Relaxed structures from a DFT study of dicobalt hexacarbonyl tert-butylacetylene adsorbed on bare NiSi(010), in the setting Pnma, whose b is the shortest axis

They can include metastable forms and reference structures, such as a clean host or a free molecule. Learned potentials proposed many of the starting structures, and made any amorphous part.

A slab (12 C, 2 Co, 10 H, 80 Ni, 6 O and 80 Si atoms), relaxed in r2SCAN+rVV10 with the first 64 atoms held:
190
Lattice="15.057 0 0 -1.2938 15.0013 0 0 0 31" pbc="T T F"
Si 0.959 0.353 5
Si 8.488 0.353 5
Si 4.033 0.986 5
Si 11.562 0.986 5
Ni 6.283 1.199 5
Ni 13.811 1.199 5
Ni 0.978 2.612 5
Ni 8.506 2.612 5
Si 4.4 4.103 5
Si 11.929 4.103 5
Si -0.054 4.736 5
Si 7.474 4.736 5
Ni 2.195 4.949 5
Ni 9.724 4.949 5
Ni 4.419 6.363 5
Ni 11.947 6.363 5
Si 0.312 7.853 5
Si 7.841 7.853 5
Si 3.386 8.487 5
Si 10.915 8.487 5
Ni 5.636 8.699 5
Ni 13.165 8.699 5
Ni 0.331 10.113 5
Ni 7.859 10.113 5
Si 3.753 11.604 5
Si 11.282 11.604 5
Si -0.701 12.237 5
Si 6.827 12.237 5
Ni 1.548 12.45 5
Ni 9.077 12.45 5
Ni 3.772 13.863 5
Ni 11.3 13.863 5
Ni 2.463 1.138 6.674
Ni 9.991 1.138 6.674
Ni 4.686 2.551 6.674
Ni 12.215 2.551 6.674
Si 6.936 2.764 6.674
Si 14.464 2.764 6.674
Si 2.482 3.398 6.674
Si 10.01 3.398 6.674
Ni 5.904 4.888 6.674
Ni 13.432 4.888 6.674
Ni 0.599 6.302 6.674
Ni 8.127 6.302 6.674
Si 2.848 6.515 6.674
Si 10.377 6.515 6.674
Si 5.922 7.148 6.674
Si 13.451 7.148 6.674
Ni 1.816 8.639 6.674
Ni 9.344 8.639 6.674
Ni 4.04 10.052 6.674
Ni 11.568 10.052 6.674
Si 6.289 10.265 6.674
Si 13.818 10.265 6.674
Si 1.835 10.898 6.674
Si 9.363 10.898 6.674
Ni 5.257 12.389 6.674
Ni 12.785 12.389 6.674
Ni -0.048 13.802 6.674
Ni 7.48 13.802 6.674
Si 2.201 14.015 6.674
Si 9.73 14.015 6.674
Si 5.275 14.649 6.674
Si 12.804 14.649 6.674
Si 8.515 0.345 8.346
Si 0.94 0.429 8.289
Si 4.053 0.977 8.317
Si 11.576 1.012 8.347
Ni 6.302 1.192 8.35
Ni 8.543 2.602 8.318
Si 4.348 4.112 8.324
Si 7.534 4.714 8.271
Ni 4.393 6.376 8.349
Si 7.801 7.878 8.304
Si 10.954 8.459 8.304
Ni 5.613 8.717 8.346
Ni 7.856 10.131 8.325
Si 3.771 11.614 8.339
Si 11.241 11.637 8.283
Si -0.673 12.178 8.279
Si 6.828 12.246 8.344
Ni 1.572 12.44 8.328
Ni 9.068 12.477 8.331
Ni 11.3 13.884 8.311
Ni 13.815 1.25 8.358
Ni 0.982 2.667 8.39
Si 11.961 4.096 8.37
Si -0.064 4.762 8.368
Ni 9.755 4.95 8.351
Ni 2.185 4.965 8.371
Ni 11.967 6.358 8.355
Si 0.345 7.821 8.377
Si 3.354 8.476 8.38
Ni 13.2 8.678 8.381
Ni 0.356 10.084 8.357
Ni 3.79 13.871 8.383
Ni 5.926 4.903 9.838
Ni -0.063 13.792 9.808
Ni 8.083 6.313 9.941
Ni 9.336 8.654 9.895
Ni 11.541 10.079 9.902
Ni 12.777 12.384 9.893
Si 12.786 14.62 9.944
Ni 2.472 1.132 9.985
Ni 10.042 1.118 10.03
Ni 4.686 2.543 9.977
Si 6.94 2.79 9.953
Si 9.977 3.373 10.03
Si 10.322 6.556 9.989
Si 5.92 7.145 9.992
Ni 4.049 10.08 10.011
Si 6.315 10.262 10.034
Si 13.785 10.32 9.978
Si 1.824 10.868 10.036
Si 9.371 10.907 9.984
Ni 7.515 13.808 10.035
Si 2.156 14.042 9.988
Si 9.767 13.984 10.035
Si 5.347 14.634 10.025
Ni 12.214 2.586 10.101
Si 14.487 2.803 10.116
Si 2.528 3.415 10.084
Ni 13.456 4.886 10.072
Ni 0.577 6.284 10.131
Si 2.83 6.395 10.135
Si 13.458 7.129 10.093
Ni 1.821 8.588 10.13
Ni 5.302 12.368 10.056
Si 0.852 0.211 11.526
Ni 13.865 1.151 11.513
Ni 6.34 1.262 11.507
Ni 8.475 2.66 11.539
Si 11.721 4.272 11.549
Ni 9.602 5.021 11.513
Ni 5.742 8.704 11.548
Ni 13.107 8.815 11.487
Ni 0.255 10.279 11.541
Ni 1.491 12.525 11.5
Ni 3.788 13.914 11.464
Si 11.657 0.84 11.638
Si 4.124 0.942 11.608
Si 4.702 4.076 11.628
Ni 4.512 6.361 11.583
Ni 11.863 6.49 11.553
Si 7.859 7.832 11.622
Si 3.535 8.462 11.589
Si 10.84 8.532 11.617
Ni 7.96 10.092 11.554
Si 11.271 11.534 11.642
Si 3.627 11.687 11.613
Si 6.953 12.139 11.641
Si -0.791 12.354 11.644
Ni 9.173 12.435 11.573
Ni 11.407 13.803 11.564
Si 8.459 0.411 11.657
Ni 1.111 2.518 11.693
Si 7.344 4.648 11.662
Si 0.195 7.995 11.707
Si 0.124 4.653 11.795
Ni 2.45 4.82 11.948
O 3.387 1.535 13.114
C 2.334 2.246 13.06
C 14.335 5.107 13.364
H 13.502 5.821 13.385
C 2.984 5.837 13.567
C 0.721 7.604 13.631
Co 1.2 5.801 13.95
O 4.034 6.112 14.039
Co 1.24 3.193 14.11
O 0.673 8.535 14.369
C -0.286 4.468 14.516
C 0.271 1.842 14.628
H 12.066 4.095 14.679
O 14.8 0.902 15.016
H 12.912 2.629 15.189
H 12.891 6.379 15.257
C 2.404 3.417 15.395
C 12.657 3.647 15.482
C 1.545 6.242 15.598
C 13.905 4.502 15.781
C 13.422 5.928 16.097
O 3.182 3.464 16.232
H 12.03 3.593 16.375
H 14.243 6.589 16.375
O 1.873 6.564 16.643
H -0.177 2.89 16.89
H 12.727 5.89 16.937
C 14.612 3.94 17.015
H 0.462 4.496 17.256
H 13.947 4.008 17.878

A slab (12 C, 2 Co, 10 H, 80 Ni, 6 O and 80 Si atoms), relaxed in r2SCAN+rVV10 with the first 64 atoms held:
190
Lattice="15.057 0 0 -1.2938 15.0013 0 0 0 31" pbc="T T F"
Si 0.959 0.353 5
Si 8.488 0.353 5
Si 4.033 0.986 5
Si 11.562 0.986 5
Ni 6.283 1.199 5
Ni 13.811 1.199 5
Ni 0.978 2.612 5
Ni 8.506 2.612 5
Si 4.4 4.103 5
Si 11.929 4.103 5
Si -0.054 4.736 5
Si 7.474 4.736 5
Ni 2.195 4.949 5
Ni 9.724 4.949 5
Ni 4.419 6.363 5
Ni 11.947 6.363 5
Si 0.312 7.853 5
Si 7.841 7.853 5
Si 3.386 8.487 5
Si 10.915 8.487 5
Ni 5.636 8.699 5
Ni 13.165 8.699 5
Ni 0.331 10.113 5
Ni 7.859 10.113 5
Si 3.753 11.604 5
Si 11.282 11.604 5
Si -0.701 12.237 5
Si 6.827 12.237 5
Ni 1.548 12.45 5
Ni 9.077 12.45 5
Ni 3.772 13.863 5
Ni 11.3 13.863 5
Ni 2.463 1.138 6.674
Ni 9.991 1.138 6.674
Ni 4.686 2.551 6.674
Ni 12.215 2.551 6.674
Si 6.936 2.764 6.674
Si 14.464 2.764 6.674
Si 2.482 3.398 6.674
Si 10.01 3.398 6.674
Ni 5.904 4.888 6.674
Ni 13.432 4.888 6.674
Ni 0.599 6.302 6.674
Ni 8.127 6.302 6.674
Si 2.848 6.515 6.674
Si 10.377 6.515 6.674
Si 5.922 7.148 6.674
Si 13.451 7.148 6.674
Ni 1.816 8.639 6.674
Ni 9.344 8.639 6.674
Ni 4.04 10.052 6.674
Ni 11.568 10.052 6.674
Si 6.289 10.265 6.674
Si 13.818 10.265 6.674
Si 1.835 10.898 6.674
Si 9.363 10.898 6.674
Ni 5.257 12.389 6.674
Ni 12.785 12.389 6.674
Ni -0.048 13.802 6.674
Ni 7.48 13.802 6.674
Si 2.201 14.015 6.674
Si 9.73 14.015 6.674
Si 5.275 14.649 6.674
Si 12.804 14.649 6.674
Si 8.375 0.45 8.214
Si 11.671 0.871 8.204
Si 11.798 4.211 8.181
Si 0.103 4.648 8.193
Si 0.191 7.933 8.211
Si 3.508 8.366 8.197
Si 3.633 11.729 8.19
Si 6.946 12.14 8.206
Ni 13.899 1.156 8.348
Ni 9.669 5.017 8.348
Ni 11.892 6.456 8.35
Ni 0.27 10.194 8.342
Si 1.047 0.317 8.419
Si 3.97 1.082 8.429
Ni 6.233 1.272 8.361
Ni 1.077 2.583 8.398
Ni 8.454 2.69 8.382
Si 4.482 4.059 8.397
Si 7.415 4.781 8.389
Ni 2.312 4.921 8.388
Ni 4.497 6.314 8.361
Si 7.906 7.823 8.384
Si 10.832 8.564 8.445
Ni 5.719 8.66 8.367
Ni 13.105 8.765 8.367
Ni 7.94 10.069 8.384
Si 11.364 11.536 8.431
Si -0.767 12.313 8.419
Ni 9.169 12.396 8.374
Ni 1.486 12.541 8.368
Ni 11.376 13.807 8.376
Ni 3.718 13.964 8.36
Ni 12.208 2.562 9.622
Ni 13.445 4.891 9.564
Ni 1.813 8.637 9.587
Ni 4.02 10.076 9.621
Ni 10.001 1.123 9.668
Ni 0.616 6.307 9.72
Ni 5.268 12.383 9.651
Ni 7.467 13.809 9.68
Si 14.419 2.841 9.897
Si 10.093 3.361 9.904
Si 13.522 7.118 9.918
Si 6.245 10.326 9.913
Si 1.892 10.877 9.89
Si 9.689 14.081 9.932
Si 5.345 14.628 9.921
Si 2.834 6.589 9.982
Ni 8.108 6.336 10.084
Ni 4.697 2.631 10.18
Si 6.975 2.742 10.203
Ni 5.966 4.881 10.191
Si 10.387 6.412 10.152
Si 5.757 7.142 10.178
Ni 11.554 10.089 10.249
Si 13.846 10.193 10.156
Si 9.281 10.865 10.185
Ni 12.854 12.388 10.239
Ni -0.059 13.897 10.237
Si 2.225 13.975 10.159
Si 12.727 14.682 10.16
Ni 2.542 1.191 10.263
Si 2.498 3.532 10.26
Ni 9.39 8.572 10.308
Ni 13.518 1.533 11.518
Ni 8.826 2.42 11.518
Si 14.595 4.926 11.512
Ni 12.296 6.062 11.497
Si 2.992 8.867 11.498
Ni 5.343 8.976 11.473
Ni 0.684 9.858 11.515
Ni 8.799 12.706 11.507
Ni 4.084 13.625 11.506
Si 8.704 0.075 11.596
Si 0.664 0.731 11.602
Si 4.399 0.734 11.635
Ni 6.594 1.031 11.6
Si 11.218 1.166 11.616
Ni 0.783 2.948 11.562
Si 12.168 3.736 11.599
Ni 10.07 4.735 11.601
Si 0.497 7.566 11.614
Si 11.261 8.176 11.643
Ni 13.449 8.523 11.602
Ni 7.641 10.246 11.601
Si 3.99 11.313 11.578
Si 10.991 11.928 11.603
Si -0.338 11.981 11.606
Ni 1.858 12.276 11.582
Si 6.522 12.322 11.572
Ni 11.099 14.149 11.606
Si 7.813 4.613 11.677
Si 7.527 7.95 11.711
Si 4.274 4.519 11.758
Ni 1.812 5.385 11.864
Ni 4.064 6.812 11.877
C 7.028 5.6 13.128
O 7.291 6.88 13.116
H 4.513 2.589 13.18
C 4.55 3.658 13.472
C 4.467 7.297 13.596
C 1.627 5.162 13.742
Co 3.525 5.478 13.933
H 2.82 1.572 14.33
O 4.858 8.11 14.333
Co 5.916 4.727 14.442
O 0.747 4.996 14.494
C 7.119 3.509 14.797
C 4.209 3.911 14.811
H 1.67 2.784 14.92
O 7.929 2.745 15.057
C 2.495 2.136 15.209
H 5.184 1.448 15.295
C 3.119 6.273 15.424
C 3.662 2.928 15.821
C 6.173 5.773 15.84
H 2.117 1.42 15.943
C 4.778 1.935 16.185
O 2.853 6.825 16.386
H 5.591 2.433 16.714
O 6.332 6.446 16.749
H 4.369 1.161 16.837
H 2.304 4.237 16.907
C 3.195 3.637 17.093
H 3.978 4.285 17.493
H 2.945 2.896 17.854

A slab (80 Ni and 80 Si atoms), relaxed in r2SCAN+rVV10 with the first 64 atoms held:
160
Lattice="15.057 0 0 -1.2938 15.0013 0 0 0 24" pbc="T T F"
Si 0.959 0.353 5
Si 8.488 0.353 5
Si 4.033 0.986 5
Si 11.562 0.986 5
Ni 6.283 1.199 5
Ni 13.811 1.199 5
Ni 0.978 2.612 5
Ni 8.506 2.612 5
Si 4.4 4.103 5
Si 11.929 4.103 5
Si -0.054 4.736 5
Si 7.474 4.736 5
Ni 2.195 4.949 5
Ni 9.724 4.949 5
Ni 4.419 6.363 5
Ni 11.947 6.363 5
Si 0.312 7.853 5
Si 7.841 7.853 5
Si 3.386 8.487 5
Si 10.915 8.487 5
Ni 5.636 8.699 5
Ni 13.165 8.699 5
Ni 0.331 10.113 5
Ni 7.859 10.113 5
Si 3.753 11.604 5
Si 11.282 11.604 5
Si -0.701 12.237 5
Si 6.827 12.237 5
Ni 1.548 12.45 5
Ni 9.077 12.45 5
Ni 3.772 13.863 5
Ni 11.3 13.863 5
Ni 2.463 1.138 6.674
Ni 9.991 1.138 6.674
Ni 4.686 2.551 6.674
Ni 12.215 2.551 6.674
Si 6.936 2.764 6.674
Si 14.464 2.764 6.674
Si 2.482 3.398 6.674
Si 10.01 3.398 6.674
Ni 5.904 4.888 6.674
Ni 13.432 4.888 6.674
Ni 0.599 6.302 6.674
Ni 8.127 6.302 6.674
Si 2.848 6.515 6.674
Si 10.377 6.515 6.674
Si 5.922 7.148 6.674
Si 13.451 7.148 6.674
Ni 1.816 8.639 6.674
Ni 9.344 8.639 6.674
Ni 4.04 10.052 6.674
Ni 11.568 10.052 6.674
Si 6.289 10.265 6.674
Si 13.818 10.265 6.674
Si 1.835 10.898 6.674
Si 9.363 10.898 6.674
Ni 5.257 12.389 6.674
Ni 12.785 12.389 6.674
Ni -0.048 13.802 6.674
Ni 7.48 13.802 6.674
Si 2.201 14.015 6.674
Si 9.73 14.015 6.674
Si 5.275 14.649 6.674
Si 12.804 14.649 6.674
Si 0.958 0.365 8.336
Si 8.49 0.362 8.341
Si 4.045 0.985 8.336
Si 11.571 0.989 8.341
Ni 6.29 1.206 8.342
Ni 13.816 1.209 8.343
Ni 0.984 2.621 8.342
Ni 8.516 2.618 8.342
Si 4.398 4.115 8.336
Si 11.931 4.112 8.341
Si -0.046 4.74 8.341
Si 7.487 4.735 8.336
Ni 2.2 4.959 8.343
Ni 9.732 4.957 8.342
Ni 4.425 6.371 8.342
Ni 11.956 6.368 8.342
Si 0.315 7.862 8.341
Si 7.839 7.865 8.336
Si 3.395 8.49 8.341
Si 10.927 8.486 8.336
Ni 5.641 8.709 8.342
Ni 13.172 8.707 8.342
Ni 0.34 10.118 8.342
Ni 7.866 10.121 8.342
Si 3.755 11.613 8.341
Si 11.28 11.616 8.336
Si -0.689 12.236 8.335
Si 6.836 12.24 8.341
Ni 1.556 12.457 8.342
Ni 9.082 12.459 8.343
Ni 3.781 13.869 8.343
Ni 11.307 13.871 8.342
Ni 2.48 1.133 10.003
Ni 10.01 1.133 10.016
Ni 4.679 2.568 10.003
Ni 12.208 2.57 10.017
Si 6.929 2.767 10.019
Si 14.46 2.764 10.024
Si 2.483 3.392 10.019
Si 10.009 3.393 10.024
Ni 5.92 4.883 10.003
Ni 13.45 4.883 10.017
Ni 0.591 6.32 10.017
Ni 8.12 6.318 10.003
Si 2.843 6.513 10.024
Si 10.37 6.517 10.019
Si 5.924 7.142 10.019
Si 13.449 7.143 10.024
Ni 1.834 8.633 10.016
Ni 9.361 8.633 10.003
Ni 4.033 10.07 10.016
Ni 11.561 10.068 10.003
Si 6.284 10.263 10.024
Si 13.811 10.268 10.019
Si 1.834 10.893 10.024
Si 9.366 10.892 10.019
Ni 5.275 12.383 10.016
Ni 12.802 12.384 10.003
Ni -0.055 13.819 10.003
Ni 7.474 13.82 10.016
Si 2.195 14.017 10.019
Si 9.726 14.014 10.024
Si 5.275 14.643 10.023
Si 12.807 14.642 10.019
Si 0.9 0.382 11.641
Si 8.417 0.397 11.64
Si 4.069 0.929 11.641
Si 11.613 0.919 11.641
Ni 6.302 1.228 11.556
Ni 13.843 1.219 11.559
Ni 1.006 2.633 11.558
Ni 8.523 2.645 11.559
Si 4.34 4.133 11.64
Si 11.857 4.148 11.641
Si -0.004 4.669 11.641
Si 7.508 4.679 11.641
Ni 2.226 4.969 11.559
Ni 9.741 4.979 11.557
Ni 4.446 6.384 11.557
Ni 11.964 6.396 11.559
Si 0.241 7.898 11.641
Si 7.78 7.883 11.641
Si 3.436 8.42 11.64
Si 10.949 8.43 11.641
Ni 5.666 8.72 11.559
Ni 13.183 8.73 11.557
Ni 0.348 10.146 11.559
Ni 7.887 10.134 11.557
Si 3.682 11.648 11.64
Si 11.222 11.633 11.64
Si -0.667 12.181 11.641
Si 6.878 12.17 11.64
Ni 1.567 12.479 11.557
Ni 9.108 12.47 11.559
Ni 3.79 13.896 11.558
Ni 11.329 13.884 11.557

A slab (12 C, 2 Co, 10 H, 80 Ni, 6 O and 80 Si atoms), relaxed in rev-vdW-DF2 with the first 64 atoms held:
190
Lattice="15.1925 0 0 -1.3054 15.1363 0 0 0 31.279" pbc="T T F"
Si 0.968 0.356 5.045
Si 8.564 0.356 5.045
Si 4.069 0.995 5.045
Si 11.666 0.995 5.045
Ni 6.34 1.21 5.045
Ni 13.935 1.21 5.045
Ni 0.987 2.635 5.045
Ni 8.583 2.635 5.045
Si 4.44 4.14 5.045
Si 12.036 4.14 5.045
Si -0.054 4.779 5.045
Si 7.541 4.779 5.045
Ni 2.215 4.993 5.045
Ni 9.812 4.993 5.045
Ni 4.459 6.42 5.045
Ni 12.055 6.42 5.045
Si 0.315 7.924 5.045
Si 7.912 7.924 5.045
Si 3.417 8.563 5.045
Si 11.013 8.563 5.045
Ni 5.687 8.777 5.045
Ni 13.284 8.777 5.045
Ni 0.334 10.204 5.045
Ni 7.93 10.204 5.045
Si 3.787 11.708 5.045
Si 11.383 11.708 5.045
Si -0.707 12.347 5.045
Si 6.888 12.347 5.045
Ni 1.562 12.562 5.045
Ni 9.159 12.562 5.045
Ni 3.806 13.988 5.045
Ni 11.402 13.988 5.045
Ni 2.485 1.148 6.734
Ni 10.081 1.148 6.734
Ni 4.728 2.574 6.734
Ni 12.325 2.574 6.734
Si 6.998 2.789 6.734
Si 14.594 2.789 6.734
Si 2.504 3.429 6.734
Si 10.1 3.429 6.734
Ni 5.957 4.932 6.734
Ni 13.553 4.932 6.734
Ni 0.604 6.359 6.734
Ni 8.2 6.359 6.734
Si 2.874 6.574 6.734
Si 10.47 6.574 6.734
Si 5.975 7.212 6.734
Si 13.572 7.212 6.734
Ni 1.832 8.717 6.734
Ni 9.428 8.717 6.734
Ni 4.076 10.143 6.734
Ni 11.672 10.143 6.734
Si 6.346 10.357 6.734
Si 13.942 10.357 6.734
Si 1.851 10.996 6.734
Si 9.447 10.996 6.734
Ni 5.304 12.5 6.734
Ni 12.9 12.5 6.734
Ni -0.048 13.926 6.734
Ni 7.547 13.926 6.734
Si 2.221 14.141 6.734
Si 9.818 14.141 6.734
Si 5.323 14.781 6.734
Si 12.919 14.781 6.734
Si 7.603 4.773 8.35
Si 0.963 0.432 8.368
Si 8.597 0.359 8.413
Si 4.094 0.999 8.39
Si 11.69 1.03 8.414
Ni 6.36 1.206 8.42
Ni 13.948 1.256 8.428
Ni 8.617 2.633 8.387
Si 12.075 4.145 8.434
Si 4.407 4.154 8.398
Si -0.051 4.813 8.431
Ni 2.214 5.009 8.439
Ni 9.845 4.997 8.42
Ni 4.436 6.434 8.422
Ni 12.07 6.423 8.421
Si 0.356 7.903 8.447
Si 7.89 7.954 8.382
Si 3.394 8.56 8.448
Si 11.054 8.559 8.385
Ni 5.67 8.794 8.414
Ni 13.318 8.761 8.449
Ni 0.355 10.182 8.427
Ni 7.928 10.226 8.4
Si 3.812 11.728 8.41
Si 11.361 11.741 8.367
Si -0.679 12.308 8.361
Si 6.899 12.367 8.414
Ni 1.586 12.553 8.399
Ni 9.158 12.585 8.402
Ni 11.402 14.009 8.384
Ni 0.994 2.692 8.459
Ni 3.82 14.003 8.455
Ni 5.988 4.944 9.937
Ni -0.066 13.923 9.918
Si 7.003 2.802 10.042
Ni 8.159 6.378 10.04
Ni 9.428 8.732 9.999
Ni 11.643 10.178 10.02
Ni 12.898 12.495 10.003
Si 12.89 14.748 10.037
Ni 2.501 1.148 10.069
Ni 10.13 1.132 10.098
Ni 4.731 2.574 10.071
Si 10.07 3.401 10.107
Ni 13.581 4.929 10.133
Si 10.415 6.606 10.07
Si 5.969 7.207 10.074
Ni 4.081 10.17 10.088
Si 6.359 10.352 10.111
Si 13.905 10.399 10.063
Si 1.842 10.958 10.111
Si 9.444 11.004 10.075
Ni 5.347 12.484 10.128
Ni 7.576 13.938 10.106
Si 9.843 14.115 10.112
Si 2.172 14.157 10.075
Si 5.387 14.764 10.105
Ni 12.328 2.611 10.164
Si 14.617 2.822 10.191
Si 2.55 3.451 10.167
Ni 0.58 6.345 10.204
Si 2.848 6.442 10.215
Si 13.571 7.186 10.159
Ni 1.846 8.659 10.208
Si 0.861 0.258 11.618
Ni 13.977 1.172 11.605
Ni 6.409 1.262 11.611
Ni 8.561 2.678 11.635
Ni 9.718 5.053 11.607
Ni 11.979 6.531 11.64
Ni 5.784 8.785 11.643
Ni 13.251 8.87 11.587
Ni 8.006 10.203 11.648
Ni 0.272 10.346 11.624
Ni 1.523 12.618 11.599
Ni 3.82 14.038 11.565
Si 11.74 0.883 11.745
Si 4.173 0.96 11.702
Si 4.728 4.124 11.739
Si 11.859 4.29 11.654
Ni 4.546 6.423 11.663
Si 7.923 7.925 11.73
Si 3.558 8.543 11.705
Si 10.97 8.591 11.721
Si 3.681 11.785 11.719
Si 6.994 12.271 11.748
Si -0.765 12.429 11.748
Ni 9.235 12.56 11.667
Ni 11.477 13.959 11.661
Si 8.553 0.408 11.762
Ni 1.118 2.566 11.783
Si 7.447 4.701 11.757
Si 0.22 8.048 11.806
Si 11.362 11.68 11.751
Si 0.127 4.712 11.867
Ni 2.464 4.872 12.056
O 3.411 1.569 13.224
C 2.351 2.277 13.164
C 14.466 5.145 13.445
H 13.626 5.865 13.456
C 2.985 5.875 13.702
C 0.726 7.653 13.752
Co 1.187 5.837 14.077
Co 1.236 3.212 14.224
O 4.038 6.149 14.183
O 0.671 8.594 14.488
C -0.314 4.49 14.604
C 0.277 1.84 14.741
H 12.174 4.061 14.673
O 14.961 0.878 15.13
H 13.024 2.601 15.237
H 12.924 6.369 15.302
C 2.397 3.421 15.529
C 12.744 3.627 15.51
C 1.507 6.265 15.744
C 13.975 4.503 15.848
C 13.458 5.926 16.156
O 3.176 3.441 16.378
H 12.078 3.574 16.385
H 14.269 6.607 16.445
O 1.816 6.584 16.806
H -0.243 2.897 16.988
H 12.747 5.877 16.994
C 14.653 3.948 17.107
H 0.352 4.525 17.385
H 13.952 3.998 17.954

A slab (12 C, 2 Co, 10 H, 80 Ni, 6 O and 80 Si atoms), relaxed in vdW-DF2 with the first 64 atoms held:
190
Lattice="15.6532 0 0 -1.345 15.5953 0 0 0 32.2276" pbc="T T F"
Si 0.997 0.367 5.198
Si 8.824 0.367 5.198
Si 4.193 1.025 5.198
Si 12.02 1.025 5.198
Ni 6.532 1.247 5.198
Ni 14.358 1.247 5.198
Ni 1.017 2.715 5.198
Ni 8.843 2.715 5.198
Si 4.574 4.266 5.198
Si 12.401 4.266 5.198
Si -0.056 4.923 5.198
Si 7.77 4.923 5.198
Ni 2.282 5.145 5.198
Ni 10.109 5.145 5.198
Ni 4.594 6.615 5.198
Ni 12.42 6.615 5.198
Si 0.324 8.164 5.198
Si 8.151 8.164 5.198
Si 3.52 8.823 5.198
Si 11.347 8.823 5.198
Ni 5.859 9.043 5.198
Ni 13.686 9.043 5.198
Ni 0.344 10.514 5.198
Ni 8.17 10.514 5.198
Si 3.902 12.063 5.198
Si 11.729 12.063 5.198
Si -0.729 12.722 5.198
Si 7.097 12.722 5.198
Ni 1.609 12.943 5.198
Ni 9.436 12.943 5.198
Ni 3.921 14.412 5.198
Ni 11.748 14.412 5.198
Ni 2.56 1.183 6.938
Ni 10.387 1.183 6.938
Ni 4.872 2.652 6.938
Ni 12.699 2.652 6.938
Si 7.211 2.873 6.938
Si 15.037 2.873 6.938
Si 2.58 3.533 6.938
Si 10.406 3.533 6.938
Ni 6.138 5.082 6.938
Ni 13.964 5.082 6.938
Ni 0.623 6.552 6.938
Ni 8.449 6.552 6.938
Si 2.961 6.773 6.938
Si 10.788 6.773 6.938
Si 6.157 7.431 6.938
Si 13.984 7.431 6.938
Ni 1.888 8.981 6.938
Ni 9.714 8.981 6.938
Ni 4.2 10.45 6.938
Ni 12.026 10.45 6.938
Si 6.538 10.672 6.938
Si 14.365 10.672 6.938
Si 1.908 11.33 6.938
Si 9.734 11.33 6.938
Ni 5.465 12.88 6.938
Ni 13.291 12.88 6.938
Ni -0.05 14.349 6.938
Ni 7.776 14.349 6.938
Si 2.288 14.57 6.938
Si 10.115 14.57 6.938
Si 5.484 15.229 6.938
Si 13.311 15.229 6.938
Si 0.989 0.447 8.605
Si 8.841 0.395 8.64
Si 4.245 1.034 8.614
Si 12.071 1.051 8.641
Ni 8.845 2.721 8.631
Si 4.548 4.294 8.643
Si 7.852 4.92 8.585
Si 8.149 8.217 8.631
Si 11.402 8.835 8.638
Si 3.91 12.108 8.64
Si 11.72 12.101 8.625
Si -0.694 12.698 8.617
Si 7.133 12.74 8.648
Ni 11.716 14.427 8.638
Ni 6.557 1.218 8.669
Ni 14.386 1.243 8.678
Ni 0.988 2.772 8.713
Si 12.436 4.301 8.658
Si -0.021 4.945 8.654
Ni 2.293 5.124 8.683
Ni 10.151 5.118 8.667
Ni 4.547 6.628 8.674
Ni 12.395 6.631 8.662
Si 0.356 8.17 8.68
Si 3.526 8.815 8.675
Ni 5.856 9.03 8.651
Ni 13.722 8.999 8.701
Ni 0.323 10.502 8.671
Ni 8.14 10.54 8.656
Ni 1.627 12.907 8.651
Ni 9.45 12.924 8.655
Ni 3.892 14.437 8.708
Ni 6.212 5.084 10.223
Ni -0.082 14.375 10.25
Ni 2.612 1.193 10.316
Si 7.177 2.896 10.332
Ni 8.413 6.606 10.347
Si 6.196 7.399 10.331
Ni 9.762 8.988 10.33
Ni 13.324 12.857 10.341
Si 13.271 15.145 10.339
Ni 10.459 1.162 10.361
Ni 4.861 2.695 10.388
Ni 12.709 2.722 10.423
Si 10.41 3.464 10.386
Ni 14.026 5.064 10.384
Si 10.706 6.808 10.364
Si 14.009 7.36 10.425
Ni 4.185 10.506 10.364
Ni 11.994 10.517 10.367
Si 6.495 10.702 10.382
Si 14.301 10.713 10.361
Si 1.922 11.242 10.383
Si 9.75 11.3 10.377
Ni 5.522 12.873 10.398
Ni 7.778 14.395 10.376
Si 2.196 14.601 10.375
Si 10.079 14.571 10.388
Si 5.554 15.186 10.39
Si 15.056 2.94 10.515
Si 2.644 3.545 10.457
Ni 0.577 6.558 10.49
Si 2.88 6.64 10.49
Ni 1.943 8.895 10.493
Ni 3.903 14.473 11.844
Si 0.844 0.388 11.852
Ni 14.364 1.207 11.856
Ni 6.603 1.269 11.891
Ni 8.806 2.745 11.893
Ni 10.04 5.151 11.87
Ni 4.669 6.646 11.86
Ni 12.356 6.687 11.893
Ni 5.939 9.042 11.884
Ni 13.715 9.072 11.86
Ni 8.178 10.541 11.903
Ni 0.302 10.597 11.882
Ni 1.598 12.941 11.864
Ni 9.479 12.933 11.928
Ni 11.736 14.425 11.935
Si 4.327 0.998 12.014
Si 12.224 4.419 11.956
Si 8.115 8.239 12.044
Si 3.69 8.787 12.026
Si 11.424 8.798 12.036
Si 3.799 12.184 12.032
Si 8.786 0.451 12.081
Si 12.098 0.943 12.064
Ni 1.173 2.668 12.111
Si 4.836 4.337 12.056
Si 7.74 4.823 12.081
Si 0.254 8.281 12.149
Si 11.658 12.131 12.089
Si -0.69 12.704 12.082
Si 7.207 12.652 12.072
Si 0.183 4.855 12.203
Ni 2.54 5.051 12.337
O 3.477 1.572 13.552
C 2.402 2.265 13.563
C 14.952 5.152 13.816
H 14.108 5.846 13.83
C 0.729 7.781 14.134
C 3.028 6.025 14.238
Co 1.221 5.899 14.563
Co 1.269 3.126 14.71
O 4.094 6.278 14.671
H 12.589 3.874 14.925
O 0.655 8.697 14.898
C -0.349 4.449 14.967
C 0.35 1.665 15.231
H 13.485 2.474 15.53
O 15.54 0.672 15.599
H 13.167 6.236 15.611
C 13.14 3.477 15.783
C 2.46 3.428 16.027
C 14.319 4.426 16.175
C 1.411 6.338 16.305
C 13.709 5.832 16.468
H 12.443 3.393 16.621
H 14.473 6.554 16.76
O 3.232 3.5 16.883
H 12.996 5.749 17.292
H 15.306 2.87 17.384
O 1.64 6.653 17.388
C 14.96 3.898 17.484
H 0.151 4.51 17.802
H 14.219 3.918 18.287
